Relaxed structures from a DFT study of a free-standing (-111) film of 6 cation layers cut from monoclinic (P21/c) ZrO2; bare, doped with 2 Al for Zr and 1 O vacancy per 44 Å² cell

They can include metastable forms, forms that only their symmetry keeps from distorting, and reference structures, such as a clean host or a free molecule. Many lattices were held, and may come from another functional. Learned potentials proposed many of the starting structures, and made any amorphous part.

A film (2 Al, 47 O and 22 Zr atoms), relaxed in r2SCAN+rVV10:
71
Lattice="6.7597 0 0 3.2553 6.5656 0 0 0 32.2" pbc="T T F"
O 8.561 4.369 6.982
O 5.575 3.5 7.415
O 0.3 0.141 7.518
O 3.404 2.325 7.874
Zr 3.57 4.454 7.865
Zr 5.417 1.544 8.135
O 7.296 6.513 8.154
Zr 2.086 0.835 8.413
Zr 7.188 4.445 8.408
O 7.381 2.283 8.927
O 5.183 5.407 9.125
O 2.385 4.544 9.478
O 5.161 1.852 10.105
O 2.372 1.113 10.492
O 6.933 4.237 10.713
Zr 7.142 2.044 11.042
O 3.438 6.553 11.163
Zr 5.41 5.615 11.271
Zr 8.888 4.989 11.467
O 4.099 4.072 11.616
Zr 3.875 2.041 11.738
O 7.376 6.406 12.043
O 1.903 2.947 12.251
O 5.827 2.154 12.618
O 5.186 6.083 13.297
O 9.128 5.253 13.676
O 3.645 1.821 13.883
Zr 7.14 6.171 14.198
O 6.935 4.128 14.307
Zr 2.137 3.238 14.471
Zr 5.625 2.572 14.629
O 0.833 1.676 14.782
Zr 3.884 6.195 14.879
O 4.118 3.986 15.212
O 5.399 0.553 15.405
O 5.844 6.274 15.792
O 1.924 3.697 16.465
O 5.87 2.863 16.839
O 3.646 5.981 17.044
O 3.671 1.731 17.437
Zr 3.885 3.776 17.373
Zr 5.639 0.838 17.615
Zr 2.377 0.171 17.785
O 7.601 5.842 17.947
Zr 7.374 3.802 18.048
O 0.866 1.589 18.349
O 5.399 4.717 18.579
O 2.575 3.863 18.97
O 5.411 1.34 19.601
O 2.652 0.445 19.988
O 7.155 3.614 20.206
Zr 7.399 1.353 20.483
O 3.643 5.882 20.539
Zr 5.647 5.01 20.782
Zr 2.362 4.348 20.953
O 4.329 3.49 21.122
Zr 4.163 1.412 21.251
O 2.122 2.308 21.689
O 7.646 5.73 21.685
O 6.115 1.4 22.037
O 5.342 5.879 22.644
O 3.999 1.759 23.416
Al 2.361 2.48 23.484
O 2.515 4.278 23.522
Al 5.95 1.843 23.76
O 6.466 3.58 23.765
Zr 7.19 5.42 23.846
O 1.071 1.454 24.156
Zr 4.084 5.963 24.196
O 5.657 0.149 24.518
O 5.732 5.774 25.218

A film (2 Al, 47 O and 22 Zr atoms), relaxed in r2SCAN+rVV10:
71
Lattice="6.7597 0 0 3.2553 6.5656 0 0 0 31.9" pbc="T T F"
O 8.543 4.456 6.981
O 5.556 3.59 7.419
O 0.282 0.234 7.517
O 3.386 2.422 7.891
Zr 3.552 4.548 7.866
O 4.018 0.039 8.139
Zr 5.398 1.635 8.136
Zr 2.067 0.925 8.415
Zr 7.17 4.539 8.408
O 7.363 2.375 8.931
O 5.164 5.499 9.126
O 2.362 4.654 9.476
O 5.145 1.927 10.108
O 2.356 1.198 10.495
O 6.915 4.328 10.714
Zr 7.124 2.133 11.043
O 0.168 0.079 11.184
Zr 5.393 5.703 11.276
Zr 8.871 5.077 11.47
O 4.077 4.158 11.598
Zr 3.858 2.13 11.741
O 7.362 6.494 12.053
O 1.886 3.036 12.25
O 5.807 2.265 12.615
O 5.175 6.137 13.306
O 9.114 5.329 13.683
O 3.632 1.904 13.883
Zr 7.124 6.252 14.206
O 6.924 4.214 14.352
Zr 2.124 3.317 14.47
Zr 5.615 2.644 14.633
O 7.571 1.75 14.738
Zr 3.868 6.278 14.886
O 4.114 4.063 15.222
O 5.382 0.631 15.414
O 5.822 6.406 15.796
O 1.924 3.698 16.471
O 5.869 2.904 16.853
O 3.635 6.054 17.046
Zr 3.887 3.839 17.37
O 3.675 1.802 17.54
Zr 5.627 0.895 17.646
Zr 2.367 0.226 17.804
O 7.575 5.892 17.891
Zr 7.379 3.86 18.055
O 0.852 1.632 18.412
O 5.398 4.777 18.571
O 2.573 4.023 18.942
O 5.417 1.231 19.674
O 2.631 0.471 20.041
O 7.155 3.627 20.198
Zr 7.323 1.373 20.533
Zr 5.693 5.024 20.801
O 3.733 5.928 20.76
O 4.307 3.441 20.994
Zr 2.404 4.352 20.964
Zr 4.089 1.44 21.306
O 7.712 5.776 21.595
O 2.001 2.287 21.776
O 6.016 1.637 22.215
O 5.713 5.177 22.836
O 2.781 4.695 23.103
O 3.682 1.491 23.395
Al 1.931 1.822 23.574
Zr 7.671 5.181 23.733
Al 4.3 5.166 23.916
O 1.01 0.415 24.149
Zr 5.648 1.894 24.212
O 7.582 3.093 24.193
O 4.858 3.666 24.76
O 8.351 6.549 24.919

A film (2 Al, 47 O and 22 Zr atoms), relaxed in r2SCAN+rVV10:
71
Lattice="6.7597 0 0 3.2553 6.5656 0 0 0 31.9" pbc="T T F"
O 8.558 4.491 6.998
O 5.569 3.631 7.439
O 0.295 0.283 7.535
O 3.399 2.477 7.946
Zr 3.564 4.596 7.886
O 4.021 0.086 8.127
Zr 5.41 1.679 8.16
Zr 2.079 0.969 8.436
Zr 7.183 4.587 8.423
O 7.377 2.421 8.958
O 5.177 5.545 9.145
O 2.364 4.736 9.488
O 5.162 1.94 10.134
O 2.369 1.232 10.52
O 6.929 4.37 10.733
Zr 7.135 2.172 11.069
O 0.185 0.123 11.244
Zr 5.407 5.739 11.297
Zr 8.884 5.112 11.491
O 4.079 4.191 11.577
Zr 3.871 2.17 11.765
O 7.377 6.529 12.087
O 1.897 3.075 12.274
O 5.812 2.347 12.636
O 5.196 6.106 13.335
O 9.127 5.34 13.713
O 3.645 1.933 13.902
Zr 7.137 6.274 14.23
Zr 2.138 3.335 14.508
O 6.946 4.247 14.458
O 7.571 1.763 14.702
Zr 5.627 2.666 14.666
Zr 3.883 6.299 14.909
O 4.125 4.076 15.279
O 5.395 0.655 15.435
O 5.824 6.512 15.804
O 1.956 3.601 16.528
O 5.878 2.887 16.897
O 3.656 6.054 17.055
Zr 3.887 3.83 17.431
Zr 5.657 0.88 17.674
O 3.709 1.812 17.72
Zr 2.381 0.217 17.822
O 7.564 5.877 17.807
Zr 7.396 3.857 18.095
O 0.879 1.618 18.461
O 5.41 4.778 18.61
O 2.557 4.173 18.986
O 5.507 1.008 19.714
O 2.609 0.409 20.075
O 7.165 3.566 20.209
Zr 7.408 1.343 20.609
O 4.284 3.345 20.83
Zr 5.668 4.903 20.854
Zr 2.373 4.356 21.045
O 3.803 5.891 21.071
Zr 4.104 1.366 21.205
O 7.6 5.728 21.686
O 2.103 2.382 21.795
O 6.037 1.559 22.176
O 5.719 4.4 22.838
O 3.583 1.109 23.266
O 2.779 4.436 23.259
Al 2.601 2.63 23.721
Zr 7.238 5.75 23.863
Zr 5.888 1.908 24.146
Al 4.415 4.68 24.061
O 7.746 2.558 24.429
O 4.229 3.042 24.726
O 5.552 0.092 24.785
O 5.567 5.722 24.902

A film (2 Al, 47 O and 22 Zr atoms), relaxed in r2SCAN+rVV10:
71
Lattice="6.7597 0 0 3.2553 6.5656 0 0 0 31.7" pbc="T T F"
O 8.558 4.6 6.975
O 5.558 3.767 7.419
O 0.29 0.434 7.509
Zr 3.554 4.75 7.872
O 3.985 0.236 8.003
O 3.396 2.651 8.039
Zr 5.398 1.821 8.146
Zr 2.071 1.111 8.418
Zr 7.174 4.742 8.391
O 7.369 2.566 8.952
O 5.175 5.693 9.124
O 9.087 4.994 9.45
O 5.171 1.987 10.129
O 2.36 1.341 10.51
O 6.924 4.503 10.705
Zr 7.126 2.294 11.057
O 0.196 0.259 11.338
Zr 5.402 5.857 11.286
O 4.05 4.304 11.454
Zr 8.875 5.234 11.474
Zr 3.863 2.296 11.746
O 4.115 0.078 12.103
O 1.893 3.204 12.25
O 5.787 2.576 12.6
O 5.219 6.066 13.347
O 9.117 5.408 13.715
O 3.648 2.034 13.868
Zr 7.134 6.357 14.235
O 7.54 1.836 14.533
Zr 2.134 3.41 14.517
Zr 5.628 2.758 14.643
O 6.967 4.35 14.614
Zr 3.889 6.392 14.88
O 4.122 4.153 15.294
O 5.403 0.753 15.403
O 2.543 0.22 15.77
O 2 3.419 16.552
O 5.84 2.863 16.908
O 3.679 6.123 17.011
Zr 3.887 3.824 17.43
O 7.526 5.91 17.536
Zr 5.68 0.883 17.636
Zr 2.376 0.259 17.814
Zr 7.411 3.954 18.118
O 3.757 1.835 18.158
O 5.4 4.828 18.52
O 0.85 1.671 18.579
O 2.561 4.313 18.867
O 5.557 0.617 19.659
O 2.558 0.142 20.092
O 7.29 4.262 20.183
O 4.309 3.516 20.509
Al 5.581 4.861 20.486
Zr 0.626 1.074 20.644
Zr 4.089 1.557 20.695
Al 2.445 4.276 20.675
O 3.592 5.725 21.145
O 2.159 2.468 21.196
O 5.909 2.026 21.723
O 5.79 5.004 22.293
O 8.903 4.477 22.615
O 3.812 0.95 22.761
O 0.973 0.925 23.012
Zr 2.258 2.521 23.29
Zr 4.025 5.442 23.357
Zr 5.703 1.859 23.66
Zr 7.16 5.411 23.717
O 4.079 3.242 24.016
O 7.247 3.246 24.219
O 8.94 6.488 24.339
O 5.529 5.726 24.725

A film (2 Al, 47 O and 22 Zr atoms), relaxed in r2SCAN+rVV10:
71
Lattice="6.7597 0 0 3.2553 6.5656 0 0 0 32" pbc="T T F"
O 8.534 4.47 7.022
O 5.543 3.618 7.463
O 0.27 0.274 7.56
Zr 3.539 4.588 7.911
O 3.376 2.475 8.003
O 3.989 0.076 8.123
Zr 5.384 1.668 8.187
Zr 7.157 4.579 8.445
Zr 2.054 0.957 8.464
O 7.352 2.41 8.988
O 5.154 5.534 9.17
O 9.091 4.755 9.507
O 5.143 1.903 10.164
O 2.344 1.212 10.549
O 6.905 4.355 10.757
Zr 7.109 2.155 11.097
O 0.165 0.11 11.298
Zr 5.382 5.722 11.328
Zr 8.86 5.093 11.514
O 4.049 4.17 11.573
Zr 3.848 2.153 11.792
O 7.357 6.51 12.119
O 1.873 3.058 12.3
O 5.785 2.359 12.663
O 5.181 6.045 13.368
O 9.105 5.304 13.74
O 3.621 1.909 13.921
Zr 7.119 6.245 14.256
Zr 2.119 3.304 14.535
O 6.935 4.225 14.54
O 7.545 1.734 14.699
Zr 5.604 2.636 14.699
Zr 3.851 6.274 14.932
O 4.106 4.043 15.316
O 5.371 0.631 15.449
O 5.798 6.53 15.823
O 1.958 3.502 16.57
O 5.868 2.842 16.949
O 3.625 6.021 17.053
Zr 3.852 3.797 17.471
Zr 5.656 0.821 17.741
Zr 2.379 0.216 17.819
O 3.727 1.773 17.768
O 7.541 5.815 17.822
Zr 7.376 3.799 18.105
O 0.909 1.531 18.538
O 5.345 4.81 18.614
O 2.537 4.098 19.064
O 5.521 0.844 19.74
O 6.89 3.411 20.086
O 2.735 0.443 20.256
Zr 7.416 1.422 20.702
Zr 5.761 5.006 20.74
Al 2.391 4.505 20.822
O 3.791 5.625 20.953
Al 4.358 0.796 21.144
O 2.28 2.805 21.443
O 7.779 5.533 21.398
O 5.668 1.945 21.83
O 5.63 4.738 22.731
O 1.032 0.95 22.949
O 3.762 0.856 22.921
O 2.553 4.574 23.231
Zr 2.449 2.525 23.474
Zr 5.758 2.015 23.838
Zr 7.388 5.47 23.765
Zr 4.164 5.701 23.882
O 7.375 3.248 24.28
O 4.168 2.999 24.505
O 5.812 0.129 24.604
O 5.818 5.896 24.978

A film (2 Al, 47 O and 22 Zr atoms), relaxed in r2SCAN+rVV10:
71
Lattice="6.7597 0 0 3.2553 6.5656 0 0 0 32" pbc="T T F"
O 8.528 4.482 6.978
O 5.523 3.663 7.404
O 0.246 0.374 7.474
O 3.914 0.172 7.858
Zr 3.504 4.665 7.911
Zr 5.368 1.73 8.105
O 3.363 2.6 8.159
Zr 2.035 1.023 8.363
Zr 7.14 4.685 8.373
O 7.336 2.487 8.957
O 5.143 5.615 9.067
O 9.01 5.052 9.447
O 5.148 1.781 10.097
O 2.317 1.166 10.462
O 6.895 4.46 10.695
Zr 7.081 2.158 11.029
O 3.976 4.226 11.284
Zr 5.369 5.739 11.255
O 0.174 0.175 11.589
Zr 3.798 2.234 11.631
Zr 8.795 5.142 11.552
O 1.839 3.045 12.123
O 4.173 0.091 12.233
O 5.7 2.652 12.493
O 5.374 5.902 13.287
O 9.125 4.855 13.71
O 3.491 2.041 13.821
Al 3.601 0.207 14.044
Al 2.102 3.126 14.288
O 7.516 1.888 14.37
Zr 5.565 2.509 14.494
Zr 3.816 6.127 14.616
O 5.266 0.533 14.945
O 4.493 4.15 15.128
O 2.588 0.028 15.52
O 2.017 3.526 16.092
O 5.966 2.726 16.628
O 3.634 6.018 16.717
Zr 3.942 3.745 17.103
Zr 5.673 0.784 17.443
O 3.767 1.733 17.388
Zr 2.415 0.153 17.49
O 7.608 5.789 17.534
Zr 7.485 3.757 17.732
O 0.936 1.533 18.165
O 5.451 4.702 18.267
O 2.605 4.007 18.644
O 5.531 1.055 19.428
O 2.683 0.379 19.777
O 7.217 3.503 19.908
Zr 0.72 1.294 20.276
Zr 5.714 4.907 20.515
O 3.761 5.838 20.482
O 4.373 3.327 20.706
Zr 2.421 4.291 20.711
Zr 4.191 1.289 20.978
O 7.666 5.649 21.302
O 2.207 2.242 21.511
O 6.163 1.571 21.897
O 5.485 5.208 22.535
O 2.651 4.468 22.874
O 3.955 1.029 23.074
Zr 2.495 2.491 23.601
Zr 7.411 5.421 23.606
Zr 5.931 1.772 23.874
O 1.175 0.955 24.012
O 7.336 3.362 23.981
Zr 4.271 5.414 24.127
O 4.278 3.169 24.497
O 9.026 6.386 24.589
O 6.028 5.547 25.022

A film (2 Al, 47 O and 22 Zr atoms), relaxed in r2SCAN+rVV10:
71
Lattice="6.7597 0 0 3.2553 6.5656 0 0 0 32.1" pbc="T T F"
O 8.522 4.511 6.994
O 5.526 3.674 7.441
O 0.251 0.357 7.544
Zr 3.521 4.663 7.89
O 3.95 0.154 8.037
O 3.363 2.57 8.079
Zr 5.367 1.734 8.183
Zr 7.139 4.656 8.411
Zr 2.034 1.032 8.458
O 7.331 2.483 8.997
O 5.138 5.604 9.142
O 9.048 4.921 9.461
O 5.136 1.893 10.173
O 2.328 1.243 10.546
O 6.892 4.423 10.731
Zr 7.077 2.206 11.114
Zr 5.367 5.769 11.299
O 0.155 0.172 11.381
O 4.01 4.213 11.44
Zr 8.843 5.139 11.481
Zr 3.849 2.217 11.789
O 7.338 6.554 12.147
O 1.862 3.109 12.265
O 5.751 2.516 12.668
O 5.17 5.94 13.356
O 9.088 5.254 13.709
O 3.621 1.988 13.927
Zr 7.091 6.226 14.249
O 7.493 1.77 14.542
Zr 2.108 3.307 14.521
Zr 5.553 2.655 14.793
O 6.934 4.261 14.822
Zr 3.817 6.329 14.851
O 5.341 0.585 15.348
O 4.179 4.168 15.474
O 2.473 0.176 15.735
O 2.121 3.442 16.533
O 5.878 2.383 16.954
O 3.503 6.137 17.053
Al 3.608 4.307 17.295
Al 5.619 0.652 17.524
O 7.528 5.984 17.616
Zr 2.321 0.039 17.722
Zr 7.33 3.665 17.871
O 5.277 4.63 18.189
O 1.252 1.682 18.362
O 2.586 4.139 18.766
O 5.551 1.034 19.34
O 2.708 0.265 19.865
O 7.144 3.525 19.959
Zr 0.702 1.271 20.322
O 3.773 5.838 20.638
Zr 5.677 4.864 20.678
O 4.349 3.296 20.759
Zr 2.406 4.279 20.76
Zr 4.237 1.252 20.967
O 7.668 5.611 21.41
O 2.199 2.223 21.525
O 6.14 1.593 21.91
O 5.502 5.09 22.656
O 2.658 4.433 22.976
O 3.963 0.993 23.091
Zr 2.507 2.444 23.626
Zr 7.428 5.38 23.691
Zr 5.921 1.744 23.911
O 1.167 0.896 23.98
O 7.346 3.315 24.065
Zr 4.264 5.38 24.226
O 4.287 3.106 24.562
O 9.022 6.376 24.671
O 6.026 5.536 25.106

A film (2 Al, 47 O and 22 Zr atoms), relaxed in r2SCAN+rVV10:
71
Lattice="6.7597 0 0 3.2553 6.5656 0 0 0 32" pbc="T T F"
O 8.633 4.454 7.024
O 5.647 3.581 7.461
O 0.374 0.22 7.561
O 3.476 2.398 7.893
Zr 3.642 4.531 7.91
O 4.118 0.027 8.21
Zr 5.492 1.623 8.172
Zr 2.16 0.917 8.457
Zr 7.263 4.524 8.452
O 7.45 2.363 8.968
O 5.255 5.486 9.172
O 2.464 4.604 9.525
O 5.223 1.95 10.142
O 2.448 1.195 10.531
O 7.004 4.328 10.754
Zr 7.211 2.128 11.083
O 0.247 0.071 11.169
Zr 5.481 5.697 11.309
Zr 8.948 5.097 11.514
O 4.174 4.169 11.707
Zr 3.96 2.118 11.78
O 7.419 6.489 12.12
O 1.981 3.038 12.267
O 5.895 2.213 12.651
O 5.224 6.262 13.33
O 9.177 5.374 13.693
O 3.74 1.908 13.955
O 6.949 4.25 14.317
Zr 7.18 6.273 14.321
Zr 2.22 3.359 14.428
O 7.648 1.819 14.736
Zr 5.697 2.663 14.696
Zr 3.979 6.355 14.882
O 4.185 4.132 15.25
O 5.51 0.562 15.554
O 5.76 6.327 15.885
O 1.982 3.908 16.348
O 5.872 2.806 16.848
O 3.605 1.705 17.286
Zr 3.868 3.643 17.341
Al 5.443 0.969 17.475
Al 2.513 0.229 17.72
O 0.649 0.802 17.82
Zr 7.32 4.067 17.817
O 7.627 6.003 17.793
O 5.302 4.941 18.245
O 2.46 3.813 18.772
O 5.365 1.393 19.262
O 2.533 0.534 19.612
O 7.01 3.572 19.849
Zr 7.275 1.31 20.051
O 3.562 5.898 20.405
Zr 5.517 5.024 20.481
O 4.246 3.449 20.792
Zr 2.228 4.362 20.751
Zr 4.053 1.397 20.857
O 7.467 5.747 21.209
O 2.032 2.293 21.423
O 6.029 1.527 21.772
O 5.28 5.453 22.479
O 2.474 4.568 22.838
O 3.799 1.124 22.979
Zr 2.321 2.547 23.501
Zr 7.223 5.538 23.546
Zr 5.761 1.862 23.744
O 7.118 3.461 23.729
O 1.008 1.085 24.074
Zr 4.09 5.513 24.085
O 4.117 3.261 24.386
O 8.85 6.482 24.509
O 5.863 5.598 24.976

A film (2 Al, 47 O and 22 Zr atoms), relaxed in r2SCAN+rVV10:
71
Lattice="6.7597 0 0 3.2553 6.5656 0 0 0 31.9" pbc="T T F"
O 8.519 4.321 6.995
O 5.477 3.537 7.4
O 0.224 0.272 7.462
O 3.863 0.082 7.782
Zr 3.482 4.543 7.938
Zr 5.35 1.601 8.113
O 3.352 2.513 8.343
Zr 2.002 0.912 8.357
Zr 7.098 4.58 8.358
O 7.314 2.391 8.946
O 5.129 5.508 9.045
O 8.956 5.087 9.427
O 5.188 1.55 10.104
O 2.199 1.001 10.471
O 6.857 4.334 10.644
Zr 7.059 2.047 11.031
O 3.922 4.157 11.228
Zr 5.359 5.603 11.278
Zr 8.749 5.046 11.506
Zr 3.741 2.115 11.598
O 0.225 0.052 12.008
O 1.849 3.002 11.963
O 4.12 0.038 12.114
O 5.665 2.586 12.41
O 5.548 5.469 13.296
O 3.449 2.063 13.703
O 8.36 4.818 13.713
Al 7.161 6.252 13.98
O 7.512 1.891 14.321
Al 2.08 3.16 14.339
Zr 5.422 2.581 14.379
Zr 4.007 6.318 14.428
O 5.321 0.589 14.87
O 4.087 4.144 14.933
O 5.912 6.546 15.357
O 1.914 3.542 16.107
O 5.879 2.906 16.461
O 3.671 6.141 16.558
Zr 3.857 3.871 16.989
O 3.735 1.829 17.215
Zr 5.654 0.89 17.26
Zr 2.395 0.261 17.365
O 7.591 5.898 17.429
Zr 7.403 3.861 17.664
O 0.875 1.64 18.027
O 5.401 4.821 18.164
O 2.556 4.109 18.557
O 5.475 1.185 19.271
O 2.63 0.495 19.629
O 7.155 3.605 19.814
Zr 7.418 1.398 20.143
Zr 5.653 5.024 20.402
O 3.705 5.948 20.363
O 4.327 3.441 20.608
Zr 2.366 4.399 20.608
Zr 4.146 1.398 20.836
O 7.608 5.764 21.175
O 2.156 2.341 21.385
O 6.11 1.655 21.767
O 5.423 5.348 22.417
O 2.599 4.579 22.759
O 3.903 1.14 22.944
Zr 2.443 2.592 23.472
Zr 7.354 5.535 23.483
Zr 5.873 1.882 23.744
O 7.27 3.473 23.815
O 1.121 1.072 23.922
Zr 4.215 5.526 24.013
O 4.226 3.276 24.373
O 8.969 6.497 24.463
O 5.977 5.647 24.905

A film (2 Al, 47 O and 22 Zr atoms), relaxed in r2SCAN+rVV10:
71
Lattice="6.7597 0 0 3.2553 6.5656 0 0 0 31.8" pbc="T T F"
O 8.665 4.511 7.013
O 0.392 0.386 7.538
O 5.658 3.695 7.453
Zr 3.652 4.692 7.918
O 4.066 0.188 7.971
Zr 5.503 1.756 8.183
O 3.505 2.614 8.169
Zr 7.27 4.695 8.42
Zr 2.171 1.051 8.454
O 7.469 2.507 9.003
O 5.281 5.638 9.15
O 9.161 5.036 9.465
O 5.292 1.849 10.177
O 2.452 1.251 10.552
O 7.029 4.439 10.726
Zr 7.224 2.22 11.104
Zr 5.5 5.774 11.334
O 4.123 4.224 11.377
O 0.309 0.196 11.474
Zr 8.972 5.171 11.499
Zr 3.974 2.228 11.759
O 4.208 0.006 12.152
O 2.002 3.136 12.262
O 5.871 2.628 12.623
O 5.347 5.798 13.399
O 9.169 5.25 13.758
O 3.767 1.958 13.88
Zr 7.221 6.221 14.283
O 7.605 1.75 14.384
Zr 2.256 3.281 14.506
Zr 5.711 2.654 14.689
Zr 3.997 6.347 14.937
O 7.086 4.239 15.046
O 5.504 0.651 15.363
O 4.184 4.076 15.441
O 2.636 0.156 15.707
O 2.115 3.029 16.512
O 0.626 0.067 17.032
O 5.866 2.519 16.967
Al 5.718 0.679 17.344
O 7.633 5.975 17.363
Al 2.491 0.077 17.512
Zr 3.944 3.507 17.52
Zr 7.417 3.997 17.557
O 3.529 1.58 18.044
O 5.517 4.858 18.055
O 2.451 4.463 18.532
O 5.882 0.896 19.163
O 2.11 0.282 19.547
O 7.164 3.307 19.722
O 4.249 3.34 19.844
Zr 4.018 1.221 20.066
Zr 5.596 4.857 20.29
Zr 2.217 4.246 20.518
Zr 7.253 1.176 20.64
O 7.508 5.76 20.564
O 3.683 5.629 21.076
O 2.324 2.221 21.247
O 5.45 1.697 21.607
O 5.76 4.778 22.344
O 8.78 4.328 22.688
O 0.764 0.867 22.84
O 3.59 0.756 23.402
Zr 2.19 2.341 23.361
Zr 3.92 5.3 23.422
Zr 5.542 1.665 23.609
Zr 7.065 5.273 23.839
O 4.025 3.192 23.93
O 7.142 3.027 24.261
O 8.975 6.289 24.365
O 5.342 5.515 24.787
